Relaxed crystal structures

Nb3Cr8Al (R3m), relaxed in r2SCAN:
{"group": "R3m", "cell": {"a": 4.85, "c": 23.777}, "sites": [["Nb", "3a", 0, 0, 0], ["Nb", "3a", 0, 0, 0.1265], ["Nb", "3a", 0, 0, 0.5032], ["Cr", "3a", 0, 0, 0.3139], ["Cr", "3a", 0, 0, 0.8139], ["Cr", "9b", 0.1665, 0.8335, 0.898], ["Cr", "9b", 0.1674, 0.8326, 0.3962], ["Al", "3a", 0, 0, 0.6263]]}

TaNb2Re (Immm), relaxed in r2SCAN:
{"group": "Immm", "cell": {"a": 3.227, "b": 4.499, "c": 9.37}, "sites": [["Ta", "2a", 0, 0, 0], ["Nb", "4j", 0.5, 0, 0.258], ["Re", "2c", 0.5, 0.5, 0]]}

Nb4NiB (P4/mcc), relaxed in r2SCAN:
{"group": "P4/mcc", "cell": {"a": 5.98, "c": 4.911}, "sites": [["Nb", "8m", 0.1749, 0.3523, 0], ["Ni", "2a", 0, 0, 0.25], ["B", "2c", 0.5, 0.5, 0.25]]}

TaNbW2 (Immm), relaxed in r2SCAN:
{"group": "Immm", "cell": {"a": 3.217, "b": 4.581, "c": 9.086}, "sites": [["Nb", "2a", 0, 0, 0], ["Ta", "2c", 0.5, 0.5, 0], ["W", "4j", 0.5, 0, 0.2487]]}
